Relaxed structures: P63/mmc Mg(10-11) on P63/mmc SrAgP(10-10)

6 cells of Mg(10-11) on 3 of SrAgP(10-10), with [1-210] along [1-21-3]; the film is strained by −0.8% and −1.5% in the plane and +0.9% along its normal. The learned potential PET-MAD placed the film on the substrate, for up to three pairs of terminations. DFT then relaxed up to 6 Å on each side of the interface, with the rest of the substrate held and the rest of the film rigid, and the same atoms of each slab alone.

The interface (Ag36Mg60P36Sr36), relaxed in r2SCAN+rVV10:
168
Lattice="4.394 8.2512 0 -8.7879 8.2512 0 0 0 48" pbc="T T F"
Ag -2.196 6.186 6.55
Ag 2.198 6.186 6.55
Ag -2.196 14.437 6.55
P -4.392 6.184 7.531
P 0.001 6.184 7.531
P -4.392 14.435 7.531
Sr -2.196 4.12 8.86
Sr -6.587 8.258 8.862
Sr -2.193 8.258 8.862
Sr 2.201 8.258 8.862
Sr -6.59 12.371 8.86
Sr -2.196 12.371 8.86
P 0 2.064 9.961
P -4.394 10.316 9.961
P -0.001 10.316 9.961
Ag -4.396 6.186 10.062
Ag -0.002 6.187 10.062
Ag -4.395 14.438 10.062
Ag -2.195 2.063 11.324
P -6.593 6.192 11.325
P -2.199 6.192 11.325
P 2.195 6.192 11.325
Ag -6.589 10.314 11.324
Ag -2.195 10.314 11.324
Sr 0 0 12.589
Sr -4.394 4.126 12.589
Sr 0 4.126 12.589
Sr -4.394 8.251 12.589
Sr 0 8.251 12.589
Sr -4.394 12.377 12.589
P -2.197 2.063 13.857
Ag -6.591 6.188 13.857
Ag -2.197 6.188 13.857
Ag 2.197 6.188 13.857
P -6.591 10.314 13.857
P -2.197 10.314 13.857
Ag 0 2.063 15.126
P -4.394 6.188 15.126
P 0 6.188 15.126
Ag -4.394 10.314 15.126
Ag 0 10.314 15.126
P -4.394 14.44 15.126
Sr -2.197 4.126 16.394
Sr 2.197 4.126 16.394
Sr -6.591 8.251 16.394
Sr -2.197 8.251 16.394
Sr 2.197 8.251 16.394
Sr -2.197 12.377 16.394
P 0 2.063 17.663
Ag -4.394 6.188 17.663
Ag 0 6.188 17.663
P -4.394 10.314 17.663
P 0 10.314 17.663
Ag -4.394 14.44 17.663
Ag -2.197 2.063 18.931
P -6.591 6.188 18.931
P -2.197 6.188 18.931
P 2.197 6.188 18.931
Ag -6.591 10.314 18.931
Ag -2.197 10.314 18.931
Sr 0 0 20.2
Sr -4.394 4.126 20.2
Sr 0 4.126 20.2
Sr -4.394 8.251 20.2
Sr 0 8.251 20.2
Sr -4.394 12.377 20.2
P -2.197 2.063 21.468
Ag -6.591 6.188 21.468
Ag -2.197 6.188 21.468
Ag 2.197 6.188 21.468
P -6.591 10.314 21.468
P -2.197 10.314 21.468
Ag 0 2.063 22.736
P -4.394 6.188 22.736
P 0 6.188 22.736
Ag -4.394 10.314 22.736
Ag 0 10.314 22.736
P -4.394 14.44 22.736
Sr -2.197 4.126 24.005
Sr 2.197 4.126 24.005
Sr -6.591 8.251 24.005
Sr -2.197 8.251 24.005
Sr 2.197 8.251 24.005
Sr -2.197 12.377 24.005
Ag -4.394 14.457 25.246
P -0.003 2.064 25.275
Ag -4.389 6.217 25.27
Ag -0.007 6.21 25.265
P -4.368 10.296 25.273
P -0.013 10.318 25.288
Ag -6.586 10.244 26.466
Ag 2.189 10.303 26.473
P -6.589 6.196 26.578
P -2.193 6.199 26.6
P 2.189 6.176 26.567
Ag -2.174 10.306 26.564
Sr -4.372 12.384 27.661
Sr 0.045 4.182 27.753
Sr -4.416 4.265 27.806
Sr -4.428 16.329 27.838
Sr -4.34 8.204 27.879
Sr -0.055 8.197 27.86
P -6.565 10.029 28.938
P 2.172 10.21 28.949
P -2.253 10.5 29.125
Ag 0.014 2.055 30.105
Ag 0.064 10.605 30.299
Ag -6.135 12.071 30.275
Mg -3.341 12.216 31.04
Mg -1.993 3.585 31.141
Mg 1.653 8.587 31.121
Mg -6.418 6.766 31.202
Mg -5.166 9.539 31.169
Mg -0.071 5.992 31.296
Mg -3.229 6.818 31.519
Mg -1.933 9.454 31.527
Mg 3.055 5.962 31.655
Mg -0.434 12.669 31.901
Mg 0.075 0.254 32.07
Mg 1.025 3.186 32.258
Mg 0.586 10.377 33.574
Mg -5.173 11.759 33.693
Mg -2.26 4.934 33.825
Mg -0.843 7.647 33.79
Mg -6.581 8.973 33.929
Mg -3.662 14.429 33.891
Mg -3.548 9.047 34.079
Mg -4.983 6.328 34.219
Mg 2.293 7.709 34.153
Mg -2.148 11.771 34.173
Mg -0.789 2.233 34.285
Mg 0.826 5.105 34.327
Mg -4.15 4.092 36.269
Mg -2.685 6.843 36.269
Mg -8.544 8.218 36.269
Mg -1.22 9.593 36.269
Mg -7.079 10.968 36.269
Mg -5.614 13.719 36.269
Mg -1.036 4.19 36.675
Mg 0.429 6.94 36.675
Mg -5.43 8.315 36.675
Mg 1.893 9.69 36.675
Mg -3.965 11.066 36.675
Mg -2.5 13.816 36.675
Mg -0.156 1.946 38.706
Mg 1.309 4.697 38.706
Mg -4.55 6.072 38.706
Mg 2.773 7.447 38.706
Mg -3.085 8.822 38.706
Mg -1.621 11.573 38.706
Mg -2.891 3.425 39.118
Mg -1.426 6.175 39.118
Mg -7.285 7.55 39.118
Mg 0.038 8.925 39.118
Mg -5.82 10.301 39.118
Mg -4.356 13.051 39.118
Mg -0.553 3.928 41.184
Mg 0.911 6.679 41.184
Mg -4.947 8.054 41.184
Mg 2.376 9.429 41.184
Mg -3.483 10.804 41.184
Mg -2.018 13.555 41.184
Mg -3.305 5.423 41.528
Mg -1.84 8.173 41.528
Mg -7.699 9.548 41.528
Mg -0.375 10.923 41.528
Mg -6.234 12.299 41.528
Mg -4.769 15.049 41.528

The strained slab of P63/mmc Mg(10-11) alone (Mg60), relaxed in r2SCAN+rVV10:
60
Lattice="4.394 8.2512 0 -8.7879 8.2512 0 0 0 24" pbc="T T F"
Mg -1.872 2.881 6.946
Mg -0.407 5.631 6.946
Mg -6.265 7.006 6.946
Mg 1.058 8.382 6.946
Mg -4.801 9.757 6.946
Mg -3.336 12.507 6.946
Mg -0.231 0.248 7.285
Mg 1.234 2.999 7.285
Mg -4.625 4.374 7.285
Mg 2.699 5.749 7.285
Mg -3.16 7.124 7.285
Mg -1.695 9.875 7.285
Mg -2.29 4.881 9.353
Mg -0.825 7.632 9.353
Mg -6.684 9.007 9.353
Mg 0.639 10.382 9.353
Mg -5.219 11.757 9.353
Mg -3.755 14.508 9.353
Mg -0.631 2.229 9.766
Mg 0.834 4.979 9.766
Mg -5.025 6.354 9.766
Mg 2.298 7.73 9.766
Mg -3.56 9.105 9.766
Mg -2.096 11.855 9.766
Mg -4.149 4.111 11.796
Mg -2.684 6.862 11.796
Mg -8.543 8.237 11.796
Mg -1.219 9.612 11.796
Mg -7.078 10.987 11.796
Mg -5.613 13.738 11.796
Mg -1.035 4.208 12.202
Mg 0.43 6.959 12.202
Mg -5.429 8.334 12.202
Mg 1.894 9.709 12.202
Mg -3.964 11.085 12.202
Mg -2.5 13.835 12.202
Mg -0.155 1.965 14.232
Mg 1.309 4.716 14.232
Mg -4.549 6.091 14.232
Mg 2.774 7.466 14.232
Mg -3.085 8.841 14.232
Mg -1.62 11.592 14.232
Mg -2.89 3.444 14.645
Mg -1.426 6.194 14.645
Mg -7.284 7.569 14.645
Mg 0.039 8.944 14.645
Mg -5.82 10.32 14.645
Mg -4.355 13.07 14.645
Mg -0.553 3.947 16.711
Mg 0.912 6.698 16.711
Mg -4.947 8.073 16.711
Mg 2.377 9.448 16.711
Mg -3.482 10.823 16.711
Mg -2.017 13.574 16.711
Mg -3.304 5.442 17.054
Mg -1.839 8.192 17.054
Mg -7.698 9.567 17.054
Mg -0.375 10.942 17.054
Mg -6.233 12.318 17.054
Mg -4.769 15.068 17.054
